Relaxed structures: Pnma Na2S5(110) on P4mm BaTiO3(110)

1 cell of Na2S5(110) on 4 of BaTiO3(110), with [001] along [1-10]; the film is strained by −0.7% and −2.0% in the plane and +1.4% along its normal. The learned potential PET-MAD placed the film on the substrate, for up to three pairs of terminations. DFT then relaxed up to 6 Å on each side of the interface, with the rest of the substrate held and the rest of the film rigid, and the same atoms of each slab alone.

The interface (28 Ba, 24 Na, 84 O, 60 S and 28 Ti atoms), relaxed in r2SCAN+rVV10:
224
Lattice="0 5.6231 0 -16.1516 0 0 0 0 56" pbc="T T F"
O -14.178 1.396 7.475
O -10.14 1.396 7.475
O -6.103 1.396 7.475
O -2.065 1.396 7.475
Ba -12.116 5.618 8.496
Ba -8.078 5.618 8.496
Ba -4.04 5.618 8.496
Ba -0.002 5.618 8.496
Ti -14.093 2.592 8.739
Ti -10.055 2.592 8.739
Ti -6.017 2.592 8.739
Ti -1.979 2.592 8.739
O -12.187 2.929 8.658
O -8.149 2.929 8.658
O -4.111 2.929 8.658
O -0.073 2.929 8.658
O -14.195 4.353 9.982
O -10.158 4.353 9.982
O -6.12 4.353 9.982
O -2.082 4.353 9.982
O -14.167 1.456 10.146
O -10.129 1.456 10.146
O -6.091 1.456 10.146
O -2.053 1.456 10.146
O -12.204 5.612 11.45
O -8.167 5.612 11.45
O -4.129 5.612 11.45
O -0.091 5.612 11.45
Ba -16.135 2.79 11.495
Ba -12.098 2.79 11.495
Ba -8.06 2.79 11.495
Ba -4.022 2.79 11.495
Ti -14.048 5.542 11.452
Ti -10.01 5.542 11.452
Ti -5.972 5.542 11.452
Ti -1.935 5.542 11.452
O -14.177 1.406 12.877
O -10.139 1.406 12.877
O -6.101 1.406 12.877
O -2.063 1.406 12.877
O -14.177 4.217 12.877
O -10.139 4.217 12.877
O -6.101 4.217 12.877
O -2.063 4.217 12.877
Ba -16.139 0 14.283
Ba -12.101 0 14.283
Ba -8.063 0 14.283
Ba -4.025 0 14.283
Ti -14.064 2.812 14.283
O -12.198 2.812 14.283
Ti -10.026 2.812 14.283
O -8.161 2.812 14.283
Ti -5.989 2.812 14.283
O -4.123 2.812 14.283
Ti -1.951 2.812 14.283
O -0.085 2.812 14.283
O -14.177 1.406 15.689
O -10.139 1.406 15.689
O -6.101 1.406 15.689
O -2.063 1.406 15.689
O -14.177 4.217 15.689
O -10.139 4.217 15.689
O -6.101 4.217 15.689
O -2.063 4.217 15.689
Ti -14.064 0 17.095
O -12.198 0 17.095
Ti -10.026 0 17.095
O -8.161 0 17.095
Ti -5.989 0 17.095
O -4.123 0 17.095
Ti -1.951 0 17.095
O -0.085 0 17.095
Ba -16.139 2.812 17.095
Ba -12.101 2.812 17.095
Ba -8.063 2.812 17.095
Ba -4.025 2.812 17.095
O -14.177 1.406 18.5
O -10.139 1.406 18.5
O -6.101 1.406 18.5
O -2.063 1.406 18.5
O -14.177 4.217 18.5
O -10.139 4.217 18.5
O -6.101 4.217 18.5
O -2.063 4.217 18.5
Ba -16.139 0 19.906
Ba -12.101 0 19.906
Ba -8.063 0 19.906
Ba -4.025 0 19.906
Ti -14.064 2.812 19.906
O -12.198 2.812 19.906
Ti -10.026 2.812 19.906
O -8.161 2.812 19.906
Ti -5.989 2.812 19.906
O -4.123 2.812 19.906
Ti -1.951 2.812 19.906
O -0.085 2.812 19.906
O -14.18 1.435 21.261
O -10.138 1.447 21.314
O -2.077 1.448 21.295
O -6.118 1.462 21.284
O -14.169 4.238 21.332
O -2.075 4.239 21.316
O -6.106 4.256 21.348
O -10.128 4.245 21.363
O -12.192 0.035 22.746
O -4.128 0.041 22.728
O -0.116 0.027 22.706
Ba -12.098 2.832 22.7
Ba -8.034 2.83 22.725
Ba -4.057 2.82 22.701
Ba -0.01 2.819 22.685
Ti -14.038 5.598 22.715
Ti -10.002 5.576 22.747
Ti -1.97 5.559 22.695
O -8.168 0.039 22.757
Ti -5.991 5.598 22.765
O -14.182 1.536 23.96
O -2.068 1.429 24.082
O -10.126 1.468 24.108
O -6.085 1.535 24.066
O -2.093 4.328 24.15
O -14.215 4.402 24.172
O -6.111 4.419 24.214
O -10.146 4.379 24.263
Ti -2.046 2.611 25.449
Ti -14.094 2.682 25.407
Ti -10.022 2.676 25.44
O -12.222 2.944 25.474
O -8.135 2.931 25.526
O -4.053 2.915 25.482
O -0.15 2.943 25.515
Ba -0.042 5.588 25.485
Ti -5.993 2.672 25.56
Ba -4.042 5.614 25.594
Ba -12.127 0.094 25.708
Ba -8.052 0.039 25.804
O -14.301 1.4 26.575
O -6.036 1.39 26.712
O -2.069 1.478 26.842
O -10.178 1.619 26.86
Na -16.087 2.199 27.786
S -14.079 4.282 27.811
S -5.829 4.422 27.978
S -1.279 4.437 28.818
S -15.556 5.322 28.909
Na -3.195 1.169 28.965
S -13.189 2.949 29.05
Na -10.466 2.319 29.063
S -5.43 2.981 29.393
S -7.143 1.845 29.75
S -1.306 2.844 30.123
S -9.209 4.389 30.59
S -12.742 5.466 30.866
Na -14.752 2.272 31.063
S -8.147 2.787 31.315
Na -6.407 5.087 31.331
S -11.93 1.621 31.558
S -3.642 5.514 31.822
S -13.992 4.704 32.298
S -15.892 5.607 32.253
Na -9.657 0.692 32.813
Na -1.685 3.559 32.84
S -3.476 1.291 33.331
S -15.776 1.616 33.513
S -5.282 2.297 33.586
S -11.193 4.197 34.069
S -7.388 5.354 34.128
Na -13.03 1.903 34.156
S -10.269 2.569 34.929
Na -4.568 4.726 34.914
S -6.434 1.315 35.016
S -1.862 4.445 35.538
S -12.356 5.102 35.517
S -14.199 4.13 35.593
Na -16.026 0.701 36.228
Na -7.949 3.521 36.237
S -14.039 2.584 36.935
S -1.696 2.889 36.869
S -3.544 1.92 36.963
S -9.477 0.094 37.441
S -5.626 4.454 37.542
Na -11.332 2.309 37.558
S -8.507 1.67 38.329
Na -2.854 5.12 38.312
S -4.696 2.836 38.408
S -10.61 4.736 38.882
S -0.106 5.426 38.945
S -12.465 0.021 39.014
Na -6.198 0.703 39.63
Na -14.272 3.515 39.632
S -16.079 1.378 40.261
S -12.271 1.616 40.307
S -1.777 2.297 40.38
Na -9.525 1.903 40.95
S -7.688 4.197 40.863
S -3.883 5.354 40.922
S -6.764 2.569 41.723
Na -1.063 4.726 41.708
S -2.929 1.315 41.809
S -14.509 4.445 42.332
S -8.851 5.102 42.31
S -10.694 4.13 42.386
Na -12.519 0.682 43.014
Na -4.488 3.508 43.005
S -10.49 2.519 43.646
S -14.347 2.861 43.64
S -0.043 1.905 43.733
S -5.976 0.047 44.337
S -2.159 4.417 44.282
Na -7.781 2.324 44.48
S -5.04 1.696 45.112
Na -15.563 5.1 45.076
S -1.226 2.818 45.178
S -9.05 0.05 45.803
S -7.151 4.785 45.809
S -12.836 5.489 45.839
Na -2.843 0.61 46.249
Na -10.847 3.49 46.183
S -9.09 1.576 47.137
S -12.72 1.43 47.188
S -14.609 2.371 47.173
S -0.605 5.454 47.698
Na -14.158 4.901 48.267
S -15.902 1.495 48.552

The strained slab of Pnma Na2S5(110) alone (24 Na and 60 S atoms), relaxed in r2SCAN+rVV10:
84
Lattice="0 5.6231 0 -16.1516 0 0 0 0 34.56" pbc="T T F"
S -14.464 4.323 6.637
Na -0.045 2.082 6.883
S -13.597 2.667 7.508
S -1.457 4.278 8.008
S -15.727 5.214 8.015
S -5.081 4.419 8.056
Na -11.315 3.431 8.942
Na -3.377 0.722 9.028
S -1.335 2.691 9.337
S -7 1.996 9.415
S -5.127 2.925 9.445
S -12.955 0.029 10.024
Na -14.764 2.309 10.118
S -9.138 4.548 10.076
Na -6.376 5.175 10.731
S -12.018 1.628 10.925
S -8.183 2.903 10.868
S -15.97 0.052 11.532
S -14.123 4.721 11.46
S -3.642 5.392 11.586
Na -9.659 0.745 12.18
Na -1.651 3.518 12.184
S -3.47 1.388 12.863
S -15.822 1.622 12.863
S -5.329 2.303 12.936
S -11.239 4.204 13.419
Na -13.076 1.91 13.505
S -7.434 5.36 13.477
S -10.316 2.576 14.279
Na -4.615 4.732 14.264
S -6.48 1.321 14.365
S -14.245 4.136 14.942
S -1.908 4.451 14.887
S -12.402 5.108 14.866
Na -16.072 0.707 15.578
Na -7.996 3.527 15.586
S -1.742 2.895 16.219
S -3.591 1.926 16.313
S -14.085 2.59 16.285
S -9.523 0.1 16.79
Na -11.378 2.315 16.907
S -5.672 4.46 16.891
S -8.554 1.676 17.679
Na -2.901 5.127 17.661
S -4.742 2.842 17.758
S -10.656 4.742 18.231
S -0.152 5.432 18.295
S -12.511 0.028 18.363
Na -6.244 0.709 18.98
Na -14.319 3.521 18.981
S -16.125 1.384 19.611
S -12.317 1.622 19.657
S -1.823 2.303 19.729
S -7.734 4.204 20.213
Na -9.571 1.91 20.299
S -3.929 5.36 20.271
S -6.81 2.576 21.073
Na -1.109 4.732 21.057
S -2.975 1.321 21.159
S -10.74 4.136 21.736
S -14.555 4.451 21.681
S -8.897 5.108 21.66
Na -12.565 0.688 22.364
Na -4.534 3.514 22.355
S -10.536 2.525 22.995
S -14.393 2.867 22.99
S -0.09 1.911 23.082
S -2.205 4.423 23.631
S -6.023 0.053 23.687
Na -7.827 2.33 23.83
Na -15.609 5.106 24.425
S -5.087 1.703 24.461
S -1.272 2.824 24.527
S -9.096 0.056 25.153
S -7.197 4.791 25.158
S -12.883 5.495 25.189
Na -10.893 3.496 25.532
Na -2.89 0.616 25.599
S -12.766 1.437 26.537
S -9.137 1.582 26.487
S -14.655 2.377 26.522
S -0.651 5.46 27.048
Na -14.204 4.907 27.616
S -15.948 1.502 27.902
